Relaxed structures from a DFT study of SiH2I2 adsorbed on bare cubic TaN(100), distorted

They can include metastable forms and reference structures, such as a clean host or a free molecule. Learned potentials proposed many of the starting structures, and made any amorphous part.

A slab (H2I2N48SiTa48), relaxed in r2SCAN+rVV10 with the first 32 atoms held:
101
Lattice="12.4087 0 0 0 12.4087 0 0 0 26" pbc="T T F"
N 0 0 5
N 3.102 0 5
N 6.204 0 5
N 9.306 0 5
Ta 1.551 1.551 5
Ta 4.653 1.551 5
Ta 7.755 1.551 5
Ta 10.858 1.551 5
N 0 3.102 5
N 3.102 3.102 5
N 6.204 3.102 5
N 9.306 3.102 5
Ta 1.551 4.653 5
Ta 4.653 4.653 5
Ta 7.755 4.653 5
Ta 10.858 4.653 5
N 0 6.204 5
N 3.102 6.204 5
N 6.204 6.204 5
N 9.306 6.204 5
Ta 1.551 7.755 5
Ta 4.653 7.755 5
Ta 7.755 7.755 5
Ta 10.858 7.755 5
N 0 9.306 5
N 3.102 9.306 5
N 6.204 9.306 5
N 9.306 9.306 5
Ta 1.551 10.858 5
Ta 4.653 10.858 5
Ta 7.755 10.858 5
Ta 10.858 10.858 5
N 4.623 1.359 7.1
N 10.854 1.384 7.148
N 1.583 1.739 7.094
N 7.772 1.722 7.13
Ta 3.314 3.079 7.149
Ta 9.457 3.111 7.1
N 1.6 4.464 7.114
N 4.596 4.825 7.134
N 10.858 4.834 7.141
Ta 9.164 6.208 7.121
N 4.604 7.582 7.103
N 10.858 7.589 7.143
N 1.599 7.954 7.093
Ta 3.322 9.326 7.14
Ta 9.446 9.306 7.115
N 1.588 10.681 7.099
N 10.853 11.025 7.138
N 4.617 11.053 7.109
Ta 9.171 12.405 7.113
Ta 0.151 0.002 7.209
Ta 2.897 0.009 7.161
Ta 6.059 3.114 7.199
Ta 12.322 3.105 7.233
N 7.761 4.502 7.15
Ta 0.152 6.207 7.203
Ta 2.891 6.212 7.165
N 7.75 7.914 7.167
Ta 6.051 9.303 7.214
Ta 12.32 9.306 7.235
N 7.769 10.687 7.153
Ta 6.3 12.407 7.236
Ta 6.271 6.213 7.266
Ta 7.634 1.439 9.233
Ta 4.769 1.479 9.22
Ta 1.441 1.605 9.214
Ta 10.988 1.658 9.24
Ta 10.991 4.539 9.238
Ta 1.44 4.58 9.225
Ta 4.794 4.777 9.241
Ta 1.435 7.805 9.218
Ta 10.977 7.857 9.241
Ta 10.973 10.743 9.232
Ta 1.426 10.799 9.216
Ta 4.777 10.943 9.227
N 3.148 3.122 9.337
N 9.319 3.09 9.284
Ta 7.667 4.755 9.33
N 9.327 6.228 9.321
Ta 4.751 7.706 9.324
Ta 7.636 7.657 9.258
N 3.111 9.322 9.272
N 9.308 9.293 9.343
Ta 7.63 10.977 9.25
N 9.302 0.001 9.355
N 3.054 6.187 9.352
N 3.067 12.405 9.38
N 6.219 3.096 9.504
N 6.262 9.332 9.54
N 12.368 0 9.566
N 12.373 6.196 9.56
N 6.184 0.011 9.913
N 0.038 3.09 9.892
N 0.035 9.304 9.872
N 6.22 6.23 10.309
Si 6.226 6.223 12.054
I 8.28 4.389 12.199
I 4.152 8.097 12.174
H 5.343 5.268 12.745
H 7.055 7.194 12.789

A slab (H2I2N48SiTa48), relaxed in r2SCAN+rVV10 with the first 32 atoms held:
101
Lattice="12.4087 0 0 0 12.4087 0 0 0 26" pbc="T T F"
N 0 0 5
N 3.102 0 5
N 6.204 0 5
N 9.306 0 5
Ta 1.551 1.551 5
Ta 4.653 1.551 5
Ta 7.755 1.551 5
Ta 10.858 1.551 5
N 0 3.102 5
N 3.102 3.102 5
N 6.204 3.102 5
N 9.306 3.102 5
Ta 1.551 4.653 5
Ta 4.653 4.653 5
Ta 7.755 4.653 5
Ta 10.858 4.653 5
N 0 6.204 5
N 3.102 6.204 5
N 6.204 6.204 5
N 9.306 6.204 5
Ta 1.551 7.755 5
Ta 4.653 7.755 5
Ta 7.755 7.755 5
Ta 10.858 7.755 5
N 0 9.306 5
N 3.102 9.306 5
N 6.204 9.306 5
N 9.306 9.306 5
Ta 1.551 10.858 5
Ta 4.653 10.858 5
Ta 7.755 10.858 5
Ta 10.858 10.858 5
N 7.65 1.729 7.043
Ta 2.93 0.003 7.139
N 10.923 1.366 7.133
N 1.589 1.716 7.094
Ta 9.414 3.001 7.142
N 1.616 4.473 7.096
N 7.788 4.456 7.095
N 10.798 4.765 7.148
N 4.608 4.87 7.084
Ta 9.135 6.2 7.134
N 10.856 7.547 7.137
N 4.655 7.563 7.14
N 1.581 7.928 7.107
N 7.797 7.92 7.122
Ta 3.311 9.293 7.127
Ta 9.501 9.291 7.121
N 1.62 10.665 7.108
N 7.854 10.703 7.103
N 4.636 11.03 7.127
N 10.83 11.048 7.13
Ta 9.162 0.07 7.182
N 4.681 1.367 7.154
Ta 3.323 3.088 7.158
Ta 5.999 3.12 7.19
Ta 12.337 3.099 7.222
Ta 0.135 6.177 7.187
Ta 2.904 6.211 7.164
Ta 6.135 9.307 7.216
Ta 12.331 9.304 7.208
Ta 0.159 12.392 7.21
Ta 6.358 12.401 7.215
Ta 6.327 6.193 7.256
Ta 1.447 1.614 9.222
Ta 11.008 1.652 9.246
Ta 10.996 4.531 9.248
Ta 1.424 4.585 9.215
Ta 7.687 4.766 9.182
Ta 1.44 7.816 9.218
Ta 4.775 7.849 9.247
Ta 7.658 7.803 9.236
Ta 10.974 7.858 9.233
Ta 1.443 10.787 9.216
Ta 4.789 10.756 9.236
Ta 7.661 10.768 9.211
Ta 10.974 10.769 9.229
Ta 7.797 1.484 9.26
N 3.059 3.154 9.326
Ta 4.744 4.62 9.268
N 3.069 6.219 9.315
N 9.369 12.349 9.348
N 3.077 12.36 9.295
N 6.304 3.08 9.369
N 9.344 3.131 9.358
N 9.299 6.222 9.353
N 3.126 9.301 9.411
N 9.329 9.297 9.419
N 12.366 6.208 9.549
N 6.198 12.387 9.458
Ta 4.606 1.525 9.562
N 6.177 6.252 9.605
N 12.393 12.398 9.565
N 0.034 3.098 9.941
N 0.026 9.305 9.871
N 6.231 9.301 9.912
H 3.611 1.57 11.167
Si 5.157 1.873 11.912
I 7.945 1.528 12.161
I 4.744 4.476 12.238
H 4.769 1.399 13.265

A slab (H2I2N48SiTa48), relaxed in r2SCAN+rVV10 with the first 32 atoms held:
101
Lattice="12.4087 0 0 0 12.4087 0 0 0 26" pbc="T T F"
N 0 0 5
N 3.102 0 5
N 6.204 0 5
N 9.306 0 5
Ta 1.551 1.551 5
Ta 4.653 1.551 5
Ta 7.755 1.551 5
Ta 10.858 1.551 5
N 0 3.102 5
N 3.102 3.102 5
N 6.204 3.102 5
N 9.306 3.102 5
Ta 1.551 4.653 5
Ta 4.653 4.653 5
Ta 7.755 4.653 5
Ta 10.858 4.653 5
N 0 6.204 5
N 3.102 6.204 5
N 6.204 6.204 5
N 9.306 6.204 5
Ta 1.551 7.755 5
Ta 4.653 7.755 5
Ta 7.755 7.755 5
Ta 10.858 7.755 5
N 0 9.306 5
N 3.102 9.306 5
N 6.204 9.306 5
N 9.306 9.306 5
Ta 1.551 10.858 5
Ta 4.653 10.858 5
Ta 7.755 10.858 5
Ta 10.858 10.858 5
N 4.659 1.348 7.104
N 10.866 1.381 7.139
N 1.601 1.738 7.109
N 7.75 1.703 7.062
Ta 3.308 3.097 7.142
Ta 9.457 3.09 7.116
N 1.603 4.476 7.113
N 7.763 4.475 7.115
N 10.849 4.822 7.137
N 4.639 4.853 7.123
Ta 9.149 6.194 7.119
N 4.64 7.56 7.116
N 10.841 7.596 7.141
N 1.603 7.941 7.105
N 7.783 7.939 7.132
Ta 3.31 9.314 7.126
Ta 9.471 9.339 7.116
N 1.602 10.684 7.108
N 7.756 10.69 7.104
N 10.88 11.042 7.133
N 4.653 11.057 7.124
Ta 9.16 12.406 7.144
Ta 0.154 0.008 7.202
Ta 2.911 0.007 7.153
Ta 6.079 3.095 7.245
Ta 12.332 3.105 7.226
Ta 0.139 6.209 7.197
Ta 2.901 6.208 7.152
Ta 6.072 9.315 7.241
Ta 12.331 9.31 7.225
Ta 6.351 6.194 7.274
Ta 6.369 12.406 7.31
Ta 1.452 1.629 9.226
Ta 4.703 1.586 9.2
Ta 11.005 1.651 9.241
Ta 10.985 4.539 9.242
Ta 1.44 4.581 9.225
Ta 4.734 4.639 9.214
Ta 7.671 7.652 9.221
Ta 1.442 7.825 9.217
Ta 4.721 7.793 9.208
Ta 10.992 7.864 9.239
Ta 1.448 10.787 9.223
Ta 4.748 10.838 9.218
Ta 10.99 10.757 9.235
N 3.075 0 9.347
N 9.381 -0.001 9.314
Ta 7.708 1.477 9.345
N 9.337 3.096 9.311
Ta 7.68 4.752 9.343
N 3.066 6.207 9.344
N 9.347 6.226 9.301
N 9.333 9.291 9.334
Ta 7.693 10.932 9.311
N 3.134 3.115 9.443
N 3.136 9.31 9.423
N 6.236 3.099 9.521
N 12.388 6.203 9.546
N 6.096 0.017 9.608
N 12.407 0.002 9.555
N 6.091 6.232 9.628
N 6.251 9.284 9.575
N 0.031 3.103 9.912
N 0.032 9.308 9.897
Si 7.955 1.324 11.976
I 7.992 4.696 12.15
I 7.967 11.044 12.208
H 9.257 1.526 12.675
H 6.89 1.544 12.994

A slab (H2I2N48SiTa48), relaxed in r2SCAN+rVV10 with the first 32 atoms held:
101
Lattice="12.4087 0 0 0 12.4087 0 0 0 26" pbc="T T F"
N 0 0 5
N 3.102 0 5
N 6.204 0 5
N 9.306 0 5
Ta 1.551 1.551 5
Ta 4.653 1.551 5
Ta 7.755 1.551 5
Ta 10.858 1.551 5
N 0 3.102 5
N 3.102 3.102 5
N 6.204 3.102 5
N 9.306 3.102 5
Ta 1.551 4.653 5
Ta 4.653 4.653 5
Ta 7.755 4.653 5
Ta 10.858 4.653 5
N 0 6.204 5
N 3.102 6.204 5
N 6.204 6.204 5
N 9.306 6.204 5
Ta 1.551 7.755 5
Ta 4.653 7.755 5
Ta 7.755 7.755 5
Ta 10.858 7.755 5
N 0 9.306 5
N 3.102 9.306 5
N 6.204 9.306 5
N 9.306 9.306 5
Ta 1.551 10.858 5
Ta 4.653 10.858 5
Ta 7.755 10.858 5
Ta 10.858 10.858 5
N 4.616 7.561 7.042
Ta 0.156 0.031 7.113
N 4.713 1.365 7.111
N 10.846 1.373 7.145
N 7.709 1.731 7.107
Ta 5.992 3.114 7.14
Ta 12.256 3.077 7.113
N 1.522 4.49 7.134
N 7.677 4.489 7.112
N 10.88 4.81 7.138
N 4.657 4.861 7.099
Ta 0.146 6.242 7.126
N 10.829 7.562 7.114
N 1.577 7.939 7.098
N 7.781 7.946 7.081
Ta 12.269 9.263 7.126
N 7.742 10.643 7.102
N 1.524 10.703 7.132
N 4.732 11.02 7.114
N 10.895 11.019 7.134
Ta 6.428 12.391 7.148
Ta 3.033 0.008 7.221
N 1.561 1.733 7.155
Ta 3.24 3.109 7.221
Ta 9.38 3.102 7.226
Ta 9.14 6.192 7.22
Ta 6.378 6.254 7.166
Ta 3.261 9.302 7.213
Ta 6.018 9.252 7.175
Ta 9.172 12.394 7.208
Ta 2.959 6.241 7.299
Ta 9.425 9.291 7.274
Ta 4.538 1.472 9.235
Ta 7.866 1.629 9.229
Ta 10.732 1.662 9.243
Ta 10.73 4.541 9.24
Ta 4.585 4.575 9.197
Ta 7.877 4.575 9.226
Ta 1.63 4.737 9.224
Ta 10.779 7.86 9.217
Ta 10.775 10.795 9.223
Ta 7.838 10.87 9.206
Ta 1.687 10.979 9.238
Ta 4.532 10.971 9.226
Ta 1.677 1.443 9.255
N 6.229 6.152 9.322
N 12.369 6.171 9.311
Ta 1.623 7.653 9.339
Ta 4.601 7.772 9.322
Ta 7.844 7.755 9.292
N 0.001 9.342 9.328
N 6.196 9.369 9.34
N 0.007 0.008 9.358
N 6.239 0.019 9.387
N 6.178 3.075 9.399
N 12.397 3.097 9.361
N 9.363 6.183 9.526
N 3.072 9.346 9.473
N 9.346 0.014 9.585
N 3.054 3.087 9.601
N 3.207 6.148 9.576
N 9.279 9.348 9.677
N 9.287 3.097 9.923
N 3.119 0.01 9.952
Si 4.811 7.789 11.955
I 1.415 7.636 12.149
I 7.488 7.668 12.187
H 4.57 6.59 12.805
H 4.63 8.98 12.836

A slab (H2I2N48SiTa48), relaxed in rev-vdW-DF2 with the first 32 atoms held:
101
Lattice="12.4534 0 0 0 12.4534 0 0 0 26.0936" pbc="T T F"
N 0 0 5.018
N 3.113 0 5.018
N 6.226 0 5.018
N 9.339 0 5.018
Ta 1.557 1.557 5.018
Ta 4.67 1.557 5.018
Ta 7.783 1.557 5.018
Ta 10.897 1.557 5.018
N 0 3.113 5.018
N 3.113 3.113 5.018
N 6.226 3.113 5.018
N 9.339 3.113 5.018
Ta 1.557 4.67 5.018
Ta 4.67 4.67 5.018
Ta 7.783 4.67 5.018
Ta 10.897 4.67 5.018
N 0 6.226 5.018
N 3.113 6.226 5.018
N 6.226 6.226 5.018
N 9.339 6.226 5.018
Ta 1.557 7.783 5.018
Ta 4.67 7.783 5.018
Ta 7.783 7.783 5.018
Ta 10.897 7.783 5.018
N 0 9.339 5.018
N 3.113 9.339 5.018
N 6.226 9.339 5.018
N 9.339 9.339 5.018
Ta 1.557 10.897 5.018
Ta 4.67 10.897 5.018
Ta 7.783 10.897 5.018
Ta 10.897 10.897 5.018
N 4.684 1.382 7.142
N 10.876 1.397 7.148
N 7.813 1.738 7.149
N 10.889 4.857 7.141
N 4.64 7.639 7.129
N 1.577 7.976 7.148
N 4.669 11.078 7.149
N 10.869 11.061 7.138
Ta 2.972 0.02 7.174
N 1.555 1.728 7.169
Ta 3.273 3.08 7.165
Ta 6.118 3.13 7.242
Ta 9.52 3.126 7.158
Ta 12.335 3.117 7.237
N 1.585 4.495 7.17
N 7.798 4.509 7.162
N 4.623 4.812 7.166
Ta 2.966 6.244 7.192
Ta 9.173 6.221 7.18
N 10.889 7.616 7.154
N 7.786 7.94 7.195
Ta 9.507 9.337 7.169
Ta 3.284 9.364 7.156
Ta 12.337 9.352 7.23
N 1.578 10.747 7.166
N 7.803 10.713 7.171
Ta 9.19 12.448 7.178
Ta 0.098 0.004 7.254
Ta 0.114 6.233 7.263
Ta 6.29 6.231 7.27
Ta 6.098 9.328 7.263
Ta 6.351 12.452 7.265
Ta 1.444 1.464 9.284
Ta 7.691 1.485 9.266
Ta 10.99 1.504 9.265
Ta 4.74 1.552 9.257
N 9.361 3.102 9.32
Ta 1.473 4.735 9.28
Ta 10.985 4.683 9.255
Ta 4.79 4.77 9.292
Ta 1.479 7.696 9.269
Ta 7.679 7.708 9.306
Ta 10.984 7.762 9.262
N 3.112 9.355 9.304
Ta 4.759 10.903 9.261
Ta 10.983 10.94 9.256
Ta 1.438 10.985 9.285
Ta 7.702 10.978 9.281
N 3.156 3.14 9.353
Ta 7.72 4.738 9.369
N 9.356 6.255 9.426
Ta 4.741 7.758 9.37
N 9.352 9.323 9.37
N 9.331 0.006 9.48
N 3.095 6.206 9.464
N 3.099 12.447 9.459
N 0.027 3.107 9.609
N 6.233 3.109 9.567
N 0.03 9.338 9.598
N 6.287 9.358 9.596
N 6.188 0.004 9.761
N 12.423 6.223 9.774
N 12.424 12.451 9.873
N 6.241 6.245 10.338
Si 6.256 6.253 12.092
I 8.305 4.368 12.231
I 4.2 8.163 12.218
H 5.374 5.309 12.819
H 7.124 7.219 12.808

A slab (H2I2N48SiTa48), relaxed in vdW-DF2 with the first 32 atoms held:
101
Lattice="12.7711 0 0 0 12.7711 0 0 0 26.7592" pbc="T T F"
N 0 0 5.146
N 3.193 0 5.146
N 6.385 0 5.146
N 9.578 0 5.146
Ta 1.596 1.596 5.146
Ta 4.789 1.596 5.146
Ta 7.981 1.596 5.146
Ta 11.175 1.596 5.146
N 0 3.193 5.146
N 3.193 3.193 5.146
N 6.385 3.193 5.146
N 9.578 3.193 5.146
Ta 1.596 4.789 5.146
Ta 4.789 4.789 5.146
Ta 7.981 4.789 5.146
Ta 11.175 4.789 5.146
N 0 6.385 5.146
N 3.193 6.385 5.146
N 6.385 6.385 5.146
N 9.578 6.385 5.146
Ta 1.596 7.981 5.146
Ta 4.789 7.981 5.146
Ta 7.981 7.981 5.146
Ta 11.175 7.981 5.146
N 0 9.578 5.146
N 3.193 9.578 5.146
N 6.385 9.578 5.146
N 9.578 9.578 5.146
Ta 1.596 11.175 5.146
Ta 4.789 11.175 5.146
Ta 7.981 11.175 5.146
Ta 11.175 11.175 5.146
N 4.73 1.387 7.316
N 8.041 1.706 7.338
N 1.662 1.802 7.313
Ta 9.642 3.362 7.324
N 1.65 4.627 7.344
N 7.854 4.671 7.348
N 4.744 7.781 7.316
N 11.129 7.887 7.349
N 1.667 8.196 7.309
Ta 9.652 9.717 7.329
N 1.644 11.017 7.327
N 4.749 11.343 7.337
Ta 9.513 12.647 7.331
Ta 0.186 0.037 7.414
Ta 2.956 0.018 7.38
N 11.125 1.517 7.35
Ta 3.436 3.174 7.364
Ta 6.203 3.167 7.408
N 11.297 4.947 7.385
N 4.747 4.95 7.387
Ta 9.526 6.231 7.363
Ta 0.194 6.424 7.408
Ta 2.97 6.404 7.388
N 8.02 8.054 7.371
Ta 6.21 9.541 7.438
Ta 3.45 9.568 7.361
N 7.898 11.024 7.4
N 11.268 11.339 7.377
Ta 12.737 3.203 7.51
Ta 12.728 9.589 7.501
Ta 6.435 12.766 7.509
Ta 6.412 6.398 7.563
Ta 7.841 1.454 9.529
Ta 1.448 1.709 9.541
Ta 11.316 1.748 9.533
Ta 7.854 7.862 9.549
Ta 1.442 8.091 9.546
Ta 11.312 8.12 9.538
N 3.181 9.601 9.503
Ta 1.444 11.067 9.545
N 3.185 -0.001 9.592
N 9.55 0.011 9.598
Ta 4.945 1.493 9.551
N 3.217 3.208 9.568
N 9.607 3.195 9.554
Ta 1.474 4.684 9.555
Ta 11.352 4.653 9.571
Ta 7.91 4.909 9.604
Ta 4.95 4.951 9.573
N 3.165 6.37 9.594
N 9.601 6.429 9.595
N 9.603 9.569 9.59
Ta 11.32 11.024 9.564
Ta 4.941 11.309 9.556
Ta 7.83 11.335 9.588
Ta 4.892 7.936 9.684
N 12.726 0.012 9.79
N 6.402 3.193 9.764
N 12.745 6.389 9.799
N 6.456 9.607 9.798
N 6.374 0.022 10.31
N 0.032 3.186 10.291
N 0.019 9.581 10.286
N 6.437 6.391 10.693
Si 6.557 6.285 12.446
I 4.162 8.486 12.526
I 8.505 4.489 12.679
H 5.483 5.551 13.129
H 7.183 7.413 13.15

A slab (H2I2N48SiTa48), relaxed in rev-vdW-DF2 with the first 32 atoms held:
101
Lattice="12.4534 0 0 0 12.4534 0 0 0 26.0936" pbc="T T F"
N 0 0 5.018
N 3.113 0 5.018
N 6.226 0 5.018
N 9.339 0 5.018
Ta 1.557 1.557 5.018
Ta 4.67 1.557 5.018
Ta 7.783 1.557 5.018
Ta 10.897 1.557 5.018
N 0 3.113 5.018
N 3.113 3.113 5.018
N 6.226 3.113 5.018
N 9.339 3.113 5.018
Ta 1.557 4.67 5.018
Ta 4.67 4.67 5.018
Ta 7.783 4.67 5.018
Ta 10.897 4.67 5.018
N 0 6.226 5.018
N 3.113 6.226 5.018
N 6.226 6.226 5.018
N 9.339 6.226 5.018
Ta 1.557 7.783 5.018
Ta 4.67 7.783 5.018
Ta 7.783 7.783 5.018
Ta 10.897 7.783 5.018
N 0 9.339 5.018
N 3.113 9.339 5.018
N 6.226 9.339 5.018
N 9.339 9.339 5.018
Ta 1.557 10.897 5.018
Ta 4.67 10.897 5.018
Ta 7.783 10.897 5.018
Ta 10.897 10.897 5.018
N 4.679 4.845 7.149
N 4.649 7.605 7.076
N 10.893 7.598 7.145
N 1.565 7.959 7.112
N 7.796 7.959 7.115
N 7.773 10.711 7.149
Ta 0.155 0.007 7.161
N 4.684 1.372 7.162
N 10.898 1.383 7.159
N 1.55 1.728 7.169
N 7.77 1.73 7.157
Ta 6.054 3.102 7.163
Ta 12.295 3.106 7.162
N 1.535 4.5 7.161
N 7.743 4.504 7.163
N 10.911 4.841 7.161
Ta 0.163 6.244 7.176
Ta 6.379 6.259 7.186
Ta 6.061 9.307 7.19
Ta 12.305 9.32 7.168
N 1.542 10.725 7.153
N 4.699 11.059 7.156
N 10.919 11.06 7.162
Ta 6.396 12.45 7.173
Ta 3.232 3.111 7.254
Ta 9.445 3.118 7.256
Ta 9.197 6.229 7.27
Ta 2.978 6.254 7.285
Ta 3.251 9.318 7.264
Ta 9.46 9.327 7.271
Ta 3.007 12.45 7.259
Ta 9.222 12.445 7.252
Ta 1.638 1.507 9.279
Ta 7.858 1.539 9.269
Ta 4.591 1.556 9.273
Ta 10.811 1.597 9.267
Ta 4.6 4.583 9.255
Ta 10.817 4.603 9.265
Ta 1.634 4.69 9.264
Ta 7.871 4.676 9.269
Ta 7.85 7.75 9.344
Ta 10.824 7.845 9.253
Ta 4.592 10.931 9.261
Ta 10.817 10.881 9.268
Ta 1.64 10.979 9.264
Ta 7.85 10.953 9.261
N 0 0.01 9.44
N 6.215 3.095 9.443
N 12.446 3.101 9.434
N 6.231 6.179 9.382
N 12.433 6.19 9.381
Ta 1.61 7.717 9.365
Ta 4.624 7.806 9.362
N 6.228 9.385 9.387
N 12.439 9.368 9.384
N 6.241 0.014 9.464
N 3.077 9.377 9.533
N 3.181 6.178 9.561
N 9.405 6.206 9.607
N 9.309 9.373 9.621
N 9.37 0.01 9.693
N 3.077 3.093 9.689
N 9.304 3.104 9.723
N 3.142 0.011 9.758
Si 4.766 7.805 12.007
I 1.51 7.686 12.188
I 7.527 7.712 12.222
H 4.603 6.584 12.859
H 4.635 8.994 12.912

A slab (H2I2N48SiTa48), relaxed in vdW-DF2 with the first 32 atoms held:
101
Lattice="12.7711 0 0 0 12.7711 0 0 0 26.7592" pbc="T T F"
N 0 0 5.146
N 3.193 0 5.146
N 6.385 0 5.146
N 9.578 0 5.146
Ta 1.596 1.596 5.146
Ta 4.789 1.596 5.146
Ta 7.981 1.596 5.146
Ta 11.175 1.596 5.146
N 0 3.193 5.146
N 3.193 3.193 5.146
N 6.385 3.193 5.146
N 9.578 3.193 5.146
Ta 1.596 4.789 5.146
Ta 4.789 4.789 5.146
Ta 7.981 4.789 5.146
Ta 11.175 4.789 5.146
N 0 6.385 5.146
N 3.193 6.385 5.146
N 6.385 6.385 5.146
N 9.578 6.385 5.146
Ta 1.596 7.981 5.146
Ta 4.789 7.981 5.146
Ta 7.981 7.981 5.146
Ta 11.175 7.981 5.146
N 0 9.578 5.146
N 3.193 9.578 5.146
N 6.385 9.578 5.146
N 9.578 9.578 5.146
Ta 1.596 11.175 5.146
Ta 4.789 11.175 5.146
Ta 7.981 11.175 5.146
Ta 11.175 11.175 5.146
Ta 0.081 0.132 7.326
N 4.842 1.441 7.33
N 7.917 1.769 7.336
Ta 12.69 3.077 7.329
N 7.896 4.602 7.341
N 11.216 4.89 7.349
N 4.797 5.026 7.329
N 4.777 7.797 7.26
N 1.725 8.133 7.279
N 7.955 8.161 7.318
N 7.914 10.971 7.324
N 1.543 11.083 7.348
N 11.236 11.27 7.338
N 4.858 11.377 7.337
N 11.086 1.438 7.381
N 1.677 1.775 7.415
Ta 3.357 3.236 7.444
Ta 6.14 3.227 7.358
N 1.546 4.71 7.363
Ta 6.597 6.403 7.384
Ta 9.376 6.36 7.408
Ta 0.066 6.548 7.362
N 11.05 7.836 7.358
Ta 12.712 9.418 7.351
Ta 3.392 9.601 7.412
Ta 6.147 9.563 7.39
Ta 9.398 12.738 7.406
Ta 6.628 12.755 7.369
Ta 3.145 0.035 7.503
Ta 9.614 3.18 7.504
Ta 9.608 9.57 7.519
Ta 3.1 6.443 7.586
Ta 4.683 4.747 9.517
Ta 8.128 4.654 9.55
Ta 11.02 4.655 9.539
Ta 1.667 4.921 9.531
N 6.396 6.388 9.539
Ta 11.056 11.04 9.533
Ta 1.75 11.339 9.536
Ta 4.638 11.349 9.547
N 0.031 0.012 9.597
N 6.391 0.024 9.587
Ta 1.738 1.462 9.591
Ta 4.643 1.507 9.557
Ta 8.11 1.706 9.552
Ta 11.019 1.752 9.57
N 6.353 3.189 9.638
N 12.729 3.195 9.612
N 12.703 6.334 9.576
Ta 4.692 7.981 9.648
Ta 8.109 8.047 9.634
Ta 11.026 8.123 9.563
N 6.377 9.611 9.592
N 12.742 9.604 9.584
Ta 8.131 11.048 9.55
Ta 1.627 7.868 9.673
N 3.152 9.634 9.727
N 9.608 6.356 9.766
N 9.613 12.766 9.779
N 3.125 3.201 9.855
N 3.274 6.33 9.954
N 3.205 0.018 10.317
N 9.557 3.184 10.303
N 9.61 9.631 10.255
Si 4.924 8.044 12.335
I 1.302 7.917 12.533
I 7.665 7.824 12.623
H 4.607 6.894 13.223
H 4.766 9.274 13.164
